Relaxed structures: Im-3m K(110) on F-43m BAs(110)

3 cells of K(110) on 4 of BAs(110), with [1-1-1] along [001]; the film is strained by +4.1% and +4.1% in the plane and −2.5% along its normal. The learned potential PET-MAD placed the film on the substrate, for up to three pairs of terminations. DFT then relaxed up to 6 Å on each side of the interface, with the rest of the substrate held and the rest of the film rigid, and the same atoms of each slab alone.

The interface (As56B56K12), relaxed in r2SCAN+rVV10:
124
Lattice="0 4.7805 0 -13.5212 0 0 0 0 50.4" pbc="T T F"
As -10.144 1.116 7.42
As -6.764 1.116 7.42
As -3.384 1.116 7.42
As -0.004 1.116 7.42
B -11.834 2.119 7.947
B -8.454 2.119 7.947
B -5.073 2.119 7.947
B -1.693 2.119 7.947
B -10.142 4.776 9.246
B -6.762 4.776 9.246
B -3.381 4.776 9.246
B -0.001 4.776 9.246
As -11.831 3.611 9.261
As -8.451 3.611 9.261
As -5.071 3.611 9.261
As -1.69 3.611 9.261
As -13.519 1.188 10.948
As -10.138 1.188 10.948
As -6.758 1.188 10.948
As -3.378 1.188 10.948
B -11.829 2.383 10.964
B -8.448 2.383 10.964
B -5.068 2.383 10.964
B -1.688 2.383 10.964
B -10.141 0 12.64
B -6.761 0 12.64
B -3.38 0 12.64
B 0 0 12.64
As -11.831 3.585 12.64
As -8.451 3.585 12.64
As -5.07 3.585 12.64
As -1.69 3.585 12.64
As -10.141 1.195 14.33
As -6.761 1.195 14.33
As -3.38 1.195 14.33
As 0 1.195 14.33
B -11.831 2.39 14.33
B -8.451 2.39 14.33
B -5.07 2.39 14.33
B -1.69 2.39 14.33
B -10.141 0 16.02
B -6.761 0 16.02
B -3.38 0 16.02
B 0 0 16.02
As -11.831 3.585 16.02
As -8.451 3.585 16.02
As -5.07 3.585 16.02
As -1.69 3.585 16.02
As -10.141 1.195 17.71
As -6.761 1.195 17.71
As -3.38 1.195 17.71
As 0 1.195 17.71
B -11.831 2.39 17.71
B -8.451 2.39 17.71
B -5.07 2.39 17.71
B -1.69 2.39 17.71
B -10.141 0 19.4
B -6.761 0 19.4
B -3.38 0 19.4
B 0 0 19.4
As -11.831 3.585 19.4
As -8.451 3.585 19.4
As -5.07 3.585 19.4
As -1.69 3.585 19.4
As -10.141 1.195 21.09
As -6.761 1.195 21.09
As -3.38 1.195 21.09
As 0 1.195 21.09
B -11.831 2.39 21.09
B -8.451 2.39 21.09
B -5.07 2.39 21.09
B -1.69 2.39 21.09
B -10.141 0 22.781
B -6.761 0 22.781
B -3.38 0 22.781
B 0 0 22.781
As -11.831 3.585 22.781
As -8.451 3.585 22.781
As -5.07 3.585 22.781
As -1.69 3.585 22.781
As -10.141 1.195 24.471
As -6.761 1.195 24.471
As -3.38 1.195 24.471
As 0 1.195 24.471
B -11.831 2.39 24.471
B -8.451 2.39 24.471
B -5.07 2.39 24.471
B -1.69 2.39 24.471
B -10.141 4.766 26.139
B -6.762 4.772 26.145
B 0.001 4.771 26.143
As -11.831 3.578 26.176
As -8.45 3.579 26.176
As -5.07 3.583 26.176
As -1.691 3.583 26.175
B -3.381 4.777 26.15
As -13.519 1.187 27.854
As -10.141 1.175 27.851
As -6.763 1.188 27.856
As -3.381 1.195 27.864
B -11.828 2.367 27.857
B -8.455 2.368 27.857
B -5.073 2.377 27.857
B -1.688 2.375 27.854
B -10.141 4.467 29.198
B -6.759 4.518 29.234
B -0.001 4.513 29.228
B -3.38 4.559 29.278
As -11.846 3.51 29.708
As -8.435 3.512 29.707
As -5.058 3.529 29.687
As -1.702 3.525 29.68
K -10.132 1.409 31.716
K -1.068 1.15 31.832
K -5.737 1.177 31.858
K -3.352 3.415 35.543
K -8.011 3.889 35.586
K -12.409 1.237 35.81
K -5.648 1.205 39.327
K -10.155 2.799 39.327
K -1.141 4.392 39.327
K -12.408 1.204 42.977
K -3.393 2.797 42.977
K -7.901 4.391 42.977

The strained slab of Im-3m K(110) alone (K12), relaxed in r2SCAN+rVV10:
12
Lattice="0 4.7805 0 -13.5212 0 0 0 0 24" pbc="T T F"
K -5.785 1.462 6.532
K -10.33 2.991 6.526
K -1.27 4.635 6.544
K -12.414 1.181 10.19
K -3.383 2.817 10.204
K -7.896 4.395 10.175
K -5.647 1.182 13.824
K -10.154 2.776 13.824
K -1.14 4.369 13.824
K -12.406 1.181 17.474
K -3.392 2.774 17.474
K -7.899 4.368 17.474
